Relaxed structures: Ia-3d Y3Al5O12(110) on F-43m CdS(110)

1 cell of Y3Al5O12(110) on 4 of CdS(110), with [1-1-1] along [1-1-1]; the film is strained by −2.1% and −2.1% in the plane and +1.5% along its normal. The learned potential PET-MAD placed the film on the substrate, for up to three pairs of terminations. DFT then relaxed up to 6 Å on each side of the interface, with the rest of the substrate held and the rest of the film rigid, and the same atoms of each slab alone.

The strained slab of Ia-3d Y3Al5O12(110) alone (50 Al, 120 O and 30 Y atoms), relaxed in r2SCAN+rVV10:
200
Lattice="8.2902 5.862 0 -8.2902 5.862 0 0 0 35.84" pbc="T T F"
O 1.601 4.032 6.899
Al 0.587 2.812 7.603
Y 0.35 5.67 7.634
O -0.798 3.859 7.757
O -2.878 9.202 7.931
O -5.169 7.693 7.965
O -3.243 4.769 8.248
O 3.582 6.535 8.237
Y 3.437 4.012 8.299
Y -3.167 7.104 8.481
Al 5.22 6.861 8.603
O 0.544 1.514 8.653
Al -4.776 4.272 8.717
O 6.478 5.749 8.745
O -6.158 5.226 8.775
O -1.136 6.027 9.148
O -0.357 8.899 9.076
Al -1.821 4.156 9.345
O 1.644 5.386 9.314
Al -6.092 6.99 9.4
Al -1.906 9.844 9.37
O -2.539 2.385 9.473
O 3.06 8.745 9.61
Al 2.487 7.003 9.697
O 2.438 2.958 10.149
O 4.685 4.545 10.265
O -4.443 6.598 10.289
Al -0.764 7.366 10.334
O -2.341 8.153 10.293
O -0.368 3.613 10.424
Y 1.118 9.916 10.395
Y -0.816 1.141 10.454
Al 1.282 4.17 10.572
O 0.998 7.538 10.558
O -2.688 4.49 11.049
O -7.012 6.435 10.997
O -0.97 10.587 11.004
O 3.228 6.687 11.257
Al -3.924 5.608 11.623
Y -4.022 8.529 11.626
Al 4.475 5.558 11.662
Y 4.381 8.553 11.725
O -5.177 4.489 12.071
O -0.893 6.57 12.106
O 5.688 6.731 12.055
O 1.332 4.76 12.215
Al 1.232 1.2 12.646
Y -0.833 4.198 12.627
O -0.379 1.871 12.689
Y 1.205 7.094 12.717
O 0.797 9.407 12.696
Al -0.835 10.025 12.666
O -3.535 6.696 12.929
O 3.976 4.512 12.953
O 2.439 2.411 13.055
O -2.056 8.839 13.077
O -2.547 2.98 13.585
O 2.985 8.281 13.586
Al 2.291 4.164 13.751
Al -1.854 7.095 13.752
Al 6.436 7.096 13.751
Al 2.291 10.027 13.752
O 7.13 5.349 13.918
O -6.693 5.911 13.919
O -1.665 5.355 14.457
O 2.103 5.904 14.456
O 0.619 3.784 14.586
O -0.182 7.475 14.586
Al -2.881 4.155 14.841
Y 5.406 4.167 14.829
O -4.512 4.772 14.777
O 4.95 6.488 14.777
Y -4.971 7.094 14.829
Al 3.318 7.105 14.842
O 3.261 3.574 15.298
O -2.823 7.686 15.298
O -1.056 1.592 15.455
O 1.493 9.667 15.456
Al 0.215 2.704 15.902
Y 0.22 5.63 15.901
Al 0.219 8.556 15.902
Y 0.22 11.492 15.901
O 1.488 1.594 16.349
O -1.053 9.668 16.349
O -2.826 3.57 16.505
O 3.262 7.69 16.506
Y -4.971 4.167 16.974
Al 3.32 4.155 16.963
O 4.953 4.771 17.027
O -4.516 6.491 17.027
Al -2.883 7.106 16.963
Y 5.408 7.093 16.974
O -0.184 3.789 17.218
O 0.621 7.472 17.218
O 2.102 5.353 17.347
O -1.665 5.907 17.347
O -6.696 5.349 17.884
O 7.132 5.913 17.885
Al -1.854 4.165 18.052
Al -5.999 7.097 18.052
Al 2.291 7.096 18.052
Al -1.855 10.027 18.052
O 2.988 2.981 18.22
O -2.553 8.28 18.22
O -2.044 2.423 18.757
O 2.481 8.839 18.758
O -3.526 4.54 18.886
O 3.962 6.72 18.887
Al -0.826 1.225 19.142
O 0.807 1.841 19.077
Y 1.262 4.162 19.131
Y -0.825 7.099 19.13
O -0.371 9.422 19.077
Al 1.263 10.037 19.141
O -0.882 4.759 19.599
O 1.32 6.501 19.599
O 5.635 4.524 19.756
O -5.198 6.736 19.755
Al -3.925 5.624 20.202
Al 4.363 5.635 20.202
Y -3.928 8.56 20.203
Y 4.364 8.56 20.203
O 3.09 4.524 20.65
O -2.653 6.736 20.648
O -0.883 0.643 20.806
O 1.321 10.618 20.806
Y 1.262 1.236 21.274
O 0.805 3.557 21.328
Al -0.827 4.174 21.263
Al 1.263 7.086 21.263
O -0.368 7.703 21.327
Y -0.826 10.024 21.274
O -4.328 4.543 21.518
O 4.766 6.716 21.519
O -2.042 2.973 21.648
O 2.479 8.287 21.647
O 2.985 2.419 22.187
O -2.547 8.842 22.186
Al 2.291 4.165 22.353
Al -1.854 7.096 22.352
Al 6.436 7.095 22.353
Al 2.291 10.026 22.352
O -1.16 5.349 22.519
O 1.597 5.911 22.52
O 6.625 5.355 23.058
O -6.187 5.904 23.057
O -0.182 1.613 23.187
O 0.619 9.646 23.187
O 3.798 4.838 23.448
O -3.336 6.466 23.404
Al -4.971 7.093 23.439
Y 3.342 7.144 23.381
Al 5.427 4.145 23.479
Y -2.874 4.177 23.472
O -5.006 3.583 23.913
O 1.515 3.791 24.011
O -1.023 7.431 24.022
O 5.407 7.63 24.005
Y 0.255 5.629 24.419
Al 0.262 2.674 24.493
Al 0.227 8.547 24.457
Y 0.187 11.494 24.558
O -0.98 3.846 24.864
O 1.562 7.462 24.861
O -5.079 7.705 25.067
O -2.802 9.344 25.107
Y 3.275 4.056 25.544
Al -4.951 4.152 25.626
O -3.278 4.721 25.696
Y -2.975 7.037 25.656
Al 5.474 7.157 25.73
O 0.588 1.603 25.806
O -6.218 5.334 25.914
O -0.179 9.501 25.853
O 6.607 5.85 25.977
O 3.885 6.493 26.318
O 1.588 5.407 26.355
O -1.129 5.942 26.424
Al -1.586 4.119 26.579
Al 2.187 7.21 26.563
Al -6.125 7.041 26.732
Al -1.814 9.986 26.714
O -2.216 2.497 26.792
O 2.861 8.855 26.813
O 2.311 2.964 27.341
O 4.752 4.289 27.388
O -4.372 6.843 27.41
Al -0.646 7.165 27.525
O -2.031 8.165 27.593
Y 1.172 10.108 27.745
Al 1.363 4.401 27.828
O -0.324 3.952 27.921
O 0.943 7.596 27.866
Y -0.929 1.083 28.025
O -0.849 10.546 28.138
Al 4.184 5.791 28.166
O -7.007 6.387 28.216
Y -4.176 8.519 28.56
O 2.693 5.079 28.836
O 5.424 6.631 28.933
